Relaxed point defects in Cu3LaS3 (Pnma)

Each is one defect in a periodic cell, named by the atoms that it adds and removes. Nearby atoms may have rearranged, and its site needn't be the most stable one. Unless it was free, the lattice is the bulk crystal's, which may come from another functional.

One interstitial H atom (Cu24HLa8S24, charge +1), relaxed in HSE06:
57
Lattice="7.613 0 6.6431 -7.613 0 6.6431 0 -9.8988 6.6431" pbc="T T T"
Cu -0.812 -0.454 1.97
La 1.232 -2.613 3.737
S -1.257 -4.376 4.342
S -1.168 -0.741 4.349
Cu 0.697 -5.41 4.965
S 0.178 -7.499 5.625
S 2.615 -0.788 5.552
S -4.976 -0.736 5.558
S 2.566 -4.351 5.656
La -2.583 -2.568 6.225
La 5.026 -2.544 6.233
Cu -5.616 -2.506 7.005
Cu 2.045 -2.474 7.041
S -2.542 -5.589 7.628
S -0.136 -2.458 7.672
Cu -4.509 -0.421 7.974
Cu -0.681 -0.332 8.176
Cu -4.465 -4.534 8.306
Cu 3.118 -4.538 8.253
Cu -0.735 -4.487 8.448
Cu 3.134 -0.381 8.365
S 1.235 -9.25 8.717
S 1.232 -5.644 8.803
S 3.678 -2.479 8.947
S -3.956 -2.427 8.91
La -1.164 -7.324 9.543
Cu -1.788 -2.338 9.55
Cu 5.839 -2.634 9.586
H 1.602 -9.065 10.009
Cu -5.826 -7.46 10.351
La 1.213 -2.529 10.356
Cu 1.863 -6.68 10.667
S -3.622 -7.47 10.919
S -1.267 -4.308 10.917
S 3.935 -7.5 11.017
S -1.208 -0.712 11.052
Cu -3.022 -9.528 11.632
Cu -3.131 -5.369 11.562
Cu 4.485 -5.418 11.689
Cu 4.548 -9.54 11.758
Cu 0.601 -9.735 12.093
Cu 0.433 -5.142 12.147
S 0.243 -7.48 12.185
S 2.531 -4.313 12.277
Cu -1.932 -7.399 12.851
Cu 5.623 -7.442 12.916
La -4.921 -7.307 13.584
La 2.658 -7.427 13.782
S -2.56 -9.147 14.291
S -2.534 -5.612 14.28
S -0.158 -2.461 14.341
S 5.052 -9.209 14.353
Cu -0.617 -4.607 14.854
S 1.23 -9.232 15.571
S 1.284 -5.608 15.625
La -1.231 -7.403 16.233
Cu 0.765 -9.559 18.196

One interstitial H atom (Cu24HLa8S24, charge -1), relaxed in HSE06:
57
Lattice="7.613 0 6.6431 -7.613 0 6.6431 0 -9.8988 6.6431" pbc="T T T"
Cu -0.716 -0.426 1.746
La 1.228 -2.487 3.702
S -1.273 -4.281 4.328
S -1.155 -0.682 4.345
Cu 0.692 -5.353 4.855
S 0.107 -7.431 5.526
S 2.578 -4.313 5.57
S -5.021 -0.653 5.569
S 2.602 -0.739 5.58
La 5.05 -2.593 6.231
La -2.568 -2.398 6.235
Cu -5.595 -2.468 6.98
Cu 2.018 -2.47 6.975
S -0.128 -2.468 7.668
S -2.553 -5.592 7.766
Cu 3.085 -4.544 8.127
Cu -4.543 -0.375 8.139
Cu -4.509 -4.506 8.286
Cu -0.7 -0.376 8.337
Cu 3.094 -0.423 8.272
Cu -0.71 -4.502 8.421
H 3.713 -7.418 8.809
S 1.24 -9.219 8.915
S 1.263 -5.611 8.918
S 3.669 -2.504 8.902
S -3.942 -2.422 8.909
La -1.067 -7.415 9.628
Cu -1.796 -2.453 9.607
Cu 5.811 -2.464 9.609
Cu 2.404 -7.424 9.877
Cu -5.947 -7.435 10.286
La 1.23 -2.476 10.343
S -3.673 -7.436 10.853
S -1.158 -4.291 10.964
S -1.25 -0.696 11.011
Cu 0.91 -9.372 11.384
Cu 0.915 -5.499 11.382
S 3.975 -7.445 11.452
Cu -3.047 -9.475 11.578
Cu -3.059 -5.389 11.556
Cu 4.617 -9.559 11.966
Cu 4.604 -5.323 11.954
S 2.595 -4.221 12.234
S 0.179 -7.433 12.288
Cu -1.976 -7.43 12.913
Cu 5.688 -7.433 13.119
La -5.003 -7.398 13.514
La 2.568 -7.41 13.879
S -2.531 -9.328 14.143
S -2.523 -5.506 14.118
S -0.13 -2.468 14.308
S 5.05 -9.226 14.44
Cu -0.705 -4.547 15.017
S 1.233 -9.285 15.61
S 1.242 -5.557 15.617
La -1.678 -7.41 16.163
Cu 0.705 -9.514 18.168
